Relaxed structures: P4/nmm PrOCl(001) on I-4 Cu2ZnSnSe4(001)

4 cells of PrOCl(001) on 2 of Cu2ZnSnSe4(001), with [010] along [110]; the film is strained by −1.3% and −1.3% in the plane and +1.6% along its normal. The learned potential PET-MAD placed the film on the substrate, for up to three pairs of terminations. DFT then relaxed up to 6 Å on each side of the interface, with the rest of the substrate held and the rest of the film rigid, and the same atoms of each slab alone.

The interface (24 Cl, 16 Cu, 24 O, 24 Pr, 32 Se, 8 Sn and 8 Zn atoms), relaxed in r2SCAN+rVV10:
136
Lattice="5.6784 5.6784 0 -5.6784 5.6784 0 0 0 57.6" pbc="T T F"
Sn -0.952 7.682 7.26
Se 4.329 4.402 8.362
Se -2.009 4.738 8.494
Se -3.674 6.542 8.483
Se 1.361 7.194 8.514
Cu 2.204 5.086 9.1
Cu -2.693 8.419 9.693
Cu -2.834 2.927 9.884
Zn -5.531 5.641 9.873
Zn -0.181 5.693 9.861
Se -1.323 1.534 11.163
Se 1.364 4.112 11.174
Se -1.356 7.229 11.346
Se 1.363 9.806 11.352
Cu 0 2.839 12.732
Sn -2.839 5.678 12.732
Sn 2.839 5.678 12.732
Cu 0 8.518 12.732
Se 1.322 1.473 14.206
Se -1.321 4.205 14.206
Se 1.322 7.151 14.206
Se -1.321 9.884 14.206
Cu 0 0 15.565
Zn -2.839 2.839 15.565
Zn 2.839 2.839 15.565
Cu 0 5.678 15.565
Se -4.205 4.357 16.924
Se 1.473 4.357 16.924
Se -1.473 7 16.924
Se 4.205 7 16.924
Sn 0 2.839 18.398
Cu -2.839 5.678 18.398
Cu 2.839 5.678 18.398
Sn 0 8.518 18.398
Se -1.518 4.312 19.872
Se 4.161 4.312 19.872
Se -4.161 7.045 19.872
Se 1.518 7.045 19.872
Zn 0 0 21.23
Cu -2.839 2.839 21.23
Cu 2.839 2.839 21.23
Zn 0 5.678 21.23
Se -1.366 1.518 22.589
Se 1.366 4.161 22.589
Se -1.366 7.196 22.589
Se 1.366 9.839 22.589
Cu -0.001 2.832 24.049
Sn -2.8 5.638 24.093
Sn 2.825 5.701 24.084
Cu 0.154 8.35 24.052
Se -1.086 9.975 25.358
Se 1.515 1.659 25.479
Se -1.293 4.154 25.584
Se 1.353 7.073 25.675
Cu -5.483 5.671 26.843
Zn -2.758 2.819 27.096
Cu -0.178 5.662 27.1
Zn -2.318 8.939 27.088
Se 1.528 4.305 28.341
Cu -2.736 5.704 28.315
Sn 1.047 1.812 28.424
Se 4.243 6.895 28.428
Se 1.333 9.783 28.395
Se -1.176 7.323 28.482
Cl -1.217 4.306 30.885
Cl 1.628 7.116 30.928
Cl -4.153 7.17 30.999
Cl -1.246 9.993 30.971
Pr -1.262 1.462 32.294
Pr -4.065 4.269 32.266
Pr 1.625 4.346 32.292
Pr -1.179 7.154 32.264
O -2.648 2.889 33.526
O 0.198 2.892 33.503
O -5.473 5.724 33.501
O -2.639 5.729 33.466
O 0.204 5.74 33.528
O -2.636 8.561 33.493
O 0.211 8.557 33.525
O 3.034 5.732 33.552
Pr -1.22 4.314 34.724
Pr -4.053 7.145 34.716
Pr -1.212 9.981 34.73
Pr 1.621 7.15 34.77
Cl -1.215 1.469 36.083
Cl -4.054 4.309 36.083
Cl 1.624 4.309 36.083
Cl -1.215 7.148 36.083
Cl -1.215 4.308 37.855
Cl -4.054 7.147 37.855
Cl 1.625 7.147 37.855
Cl -1.215 9.986 37.855
Pr -1.216 1.469 39.2
Pr -4.055 4.308 39.2
Pr 1.623 4.308 39.2
Pr -1.216 7.147 39.2
O -2.635 2.889 40.426
O 0.201 2.89 40.424
O -5.474 5.728 40.426
O -2.638 5.729 40.424
O 0.205 5.728 40.426
O 3.041 5.729 40.424
O -2.635 8.567 40.426
O 0.201 8.568 40.424
Pr -1.216 4.311 41.65
Pr -4.055 7.15 41.65
Pr 1.623 7.15 41.65
Pr -1.216 9.989 41.65
Cl -1.215 1.469 42.997
Cl -4.054 4.309 42.997
Cl 1.624 4.309 42.997
Cl -1.215 7.148 42.997
Cl -1.215 4.308 44.768
Cl -4.054 7.147 44.768
Cl 1.625 7.147 44.768
Cl -1.215 9.986 44.768
Pr -1.215 1.471 46.155
Pr -4.054 4.31 46.155
Pr 1.624 4.31 46.155
Pr -1.215 7.149 46.155
O -2.631 2.889 47.402
O 0.206 2.89 47.401
O -5.47 5.728 47.402
O -2.633 5.729 47.401
O 0.208 5.728 47.402
O 3.045 5.729 47.401
O -2.631 8.567 47.402
O 0.206 8.568 47.401
Pr -1.214 4.309 48.652
Pr -4.053 7.148 48.652
Pr 1.625 7.148 48.652
Pr -1.214 9.988 48.652
Cl -1.213 1.468 50.095
Cl -4.052 4.307 50.095
Cl 1.626 4.307 50.095
Cl -1.213 7.146 50.095

The strained slab of P4/nmm PrOCl(001) alone (24 Cl, 24 O and 24 Pr atoms), relaxed in r2SCAN+rVV10:
72
Lattice="5.6784 5.6784 0 -5.6784 5.6784 0 0 0 33.6" pbc="T T F"
Cl 1.418 4.254 7.23
Cl -1.421 7.093 7.23
Cl 4.257 7.093 7.23
Cl 1.418 9.933 7.23
Pr -1.421 4.255 8.658
Pr -4.261 7.095 8.658
Pr 1.418 7.095 8.658
Pr -1.421 9.934 8.658
O -0.002 2.835 9.883
O -2.841 5.675 9.883
O -0.002 5.675 9.883
O 2.837 5.675 9.883
O -2.841 8.514 9.883
O -0.002 8.514 9.883
O 2.837 8.514 9.883
O -0.002 11.353 9.883
Pr 1.418 4.255 11.109
Pr -1.421 7.094 11.109
Pr 4.257 7.094 11.109
Pr 1.418 9.934 11.109
Cl -1.421 4.255 12.458
Cl -4.261 7.094 12.458
Cl 1.418 7.094 12.458
Cl -1.421 9.933 12.458
Cl 1.418 4.254 14.23
Cl -1.421 7.093 14.23
Cl 4.257 7.093 14.23
Cl 1.418 9.932 14.23
Pr -1.423 4.254 15.576
Pr -4.262 7.093 15.576
Pr 1.417 7.093 15.576
Pr -1.423 9.933 15.576
O -0.002 2.835 16.802
O 2.834 2.836 16.799
O -2.841 5.674 16.802
O -0.005 5.675 16.799
O 2.837 5.674 16.802
O 5.673 5.675 16.799
O -0.002 8.513 16.802
O 2.834 8.514 16.799
Pr 1.417 4.257 18.025
Pr -1.423 7.096 18.025
Pr 4.256 7.096 18.025
Pr 1.417 9.935 18.025
Cl -1.421 4.255 19.372
Cl -4.261 7.094 19.372
Cl 1.418 7.094 19.372
Cl -1.421 9.933 19.372
Cl 1.418 4.254 21.144
Cl -1.421 7.093 21.144
Cl 4.257 7.093 21.144
Cl 1.418 9.932 21.144
Pr 1.418 1.417 22.53
Pr -1.422 4.256 22.53
Pr 4.257 4.256 22.53
Pr 1.417 7.095 22.53
O 0.001 2.835 23.777
O -2.838 5.674 23.777
O 0 5.675 23.776
O 2.841 5.674 23.777
O -2.84 8.514 23.776
O 0.001 8.513 23.777
O 2.839 8.514 23.776
O 0 11.353 23.776
Pr 1.419 4.255 25.028
Pr -1.42 7.094 25.028
Pr 4.258 7.094 25.028
Pr 1.419 9.934 25.028
Cl -1.419 4.253 26.47
Cl -4.259 7.092 26.47
Cl 1.42 7.092 26.47
Cl -1.419 9.931 26.47

The interface (24 Cl, 16 Cu, 24 O, 24 Pr, 32 Se, 8 Sn and 8 Zn atoms), relaxed in r2SCAN+rVV10:
136
Lattice="5.6784 5.6784 0 -5.6784 5.6784 0 0 0 56" pbc="T T F"
Se -4.012 4.203 7.172
Cu 5.663 5.675 7.232
Se 3.999 7.167 7.17
Zn 2.839 2.849 7.347
Se 1.232 4.433 7.261
Se -1.236 6.936 7.263
Cu 2.979 5.527 8.632
Cu -2.974 5.829 8.632
Sn -0.254 2.88 8.748
Sn 0.254 8.48 8.75
Se 1.417 1.478 10.19
Se -1.632 4.43 10.249
Se 1.633 6.929 10.247
Se -1.416 9.882 10.192
Zn 0 0 11.565
Cu -2.839 2.839 11.565
Cu 2.839 2.839 11.565
Zn 0 5.678 11.565
Se -1.366 1.518 12.924
Se 1.366 4.161 12.924
Se -1.366 7.196 12.924
Se 1.366 9.839 12.924
Cu 0 2.839 14.398
Sn -2.839 5.678 14.398
Sn 2.839 5.678 14.398
Cu 0 8.518 14.398
Se 1.322 1.473 15.872
Se -1.321 4.205 15.872
Se 1.322 7.151 15.872
Se -1.321 9.884 15.872
Cu 0 0 17.23
Zn -2.839 2.839 17.23
Zn 2.839 2.839 17.23
Cu 0 5.678 17.23
Se -4.205 4.357 18.589
Se 1.473 4.357 18.589
Se -1.473 7 18.589
Se 4.205 7 18.589
Sn 0 2.839 20.063
Cu -2.839 5.678 20.063
Cu 2.839 5.678 20.063
Sn 0 8.518 20.063
Se -1.518 4.312 21.537
Se 4.161 4.312 21.537
Se -4.161 7.045 21.537
Se 1.518 7.045 21.537
Zn 0 0 22.884
Cu -2.839 2.839 22.916
Cu 2.84 2.839 22.867
Zn 0 5.678 22.932
Se -1.37 1.477 24.266
Se 1.388 4.121 24.258
Se -1.389 7.234 24.258
Se 1.369 9.878 24.265
Cu 0.175 2.623 25.699
Cu -0.174 8.731 25.698
Sn 3.008 5.471 25.762
Sn -3.008 5.883 25.762
Se -1.273 4.24 26.895
Se 1.272 7.113 26.895
Se 1.346 1.502 27.42
Se -1.351 9.846 27.42
Zn 2.838 8.516 27.853
Cu -0.001 5.677 28.186
Cl -1.558 1.562 29.543
Cl 1.557 9.79 29.543
Cl 1.334 4.337 29.617
Cl -1.335 7.015 29.618
Pr 4.246 4.251 30.849
Pr -4.247 7.102 30.849
Pr -1.411 4.264 31
Pr 1.41 7.088 31
O 0 11.355 32.044
O -2.84 8.515 32.087
O 0.02 2.812 32.152
O -2.863 5.696 32.151
O 0 5.676 32.234
O 2.862 5.657 32.151
O -0.021 8.54 32.152
O 2.839 8.515 32.218
Pr 1.438 4.237 33.382
Pr -1.439 7.115 33.382
Pr 4.278 7.077 33.372
Pr 1.399 9.954 33.372
Cl -1.42 4.256 34.718
Cl -4.259 7.096 34.718
Cl 1.419 7.096 34.718
Cl -1.42 9.935 34.718
Cl 1.42 4.255 36.489
Cl -1.42 7.095 36.489
Cl 4.259 7.095 36.489
Cl 1.42 9.934 36.489
Pr -1.421 4.256 37.835
Pr -4.26 7.095 37.835
Pr 1.418 7.095 37.835
Pr -1.421 9.934 37.835
O -0.001 2.837 39.061
O 2.836 2.837 39.058
O -2.84 5.676 39.061
O -0.004 5.677 39.058
O 2.839 5.676 39.061
O 5.675 5.677 39.058
O -0.001 8.515 39.061
O 2.835 8.516 39.058
Pr 1.418 4.258 40.285
Pr -1.421 7.098 40.285
Pr 4.257 7.098 40.285
Pr 1.418 9.937 40.285
Cl -1.42 4.256 41.632
Cl -4.259 7.096 41.632
Cl 1.419 7.096 41.632
Cl -1.42 9.935 41.632
Cl 1.42 4.255 43.403
Cl -1.42 7.095 43.403
Cl 4.259 7.095 43.403
Cl 1.42 9.934 43.403
Pr 1.419 1.419 44.789
Pr -1.42 4.258 44.789
Pr 4.258 4.258 44.789
Pr 1.419 7.097 44.789
O -2.838 2.838 46.035
O 0.003 2.837 46.036
O -5.677 5.677 46.035
O -2.836 5.676 46.036
O 0.001 5.677 46.035
O 2.842 5.676 46.036
O -2.838 8.516 46.035
O 0.003 8.515 46.036
Pr 1.42 4.257 47.287
Pr -1.419 7.096 47.287
Pr 4.259 7.096 47.287
Pr 1.42 9.935 47.287
Cl -1.418 4.255 48.729
Cl -4.257 7.094 48.729
Cl 1.421 7.094 48.729
Cl -1.418 9.933 48.729
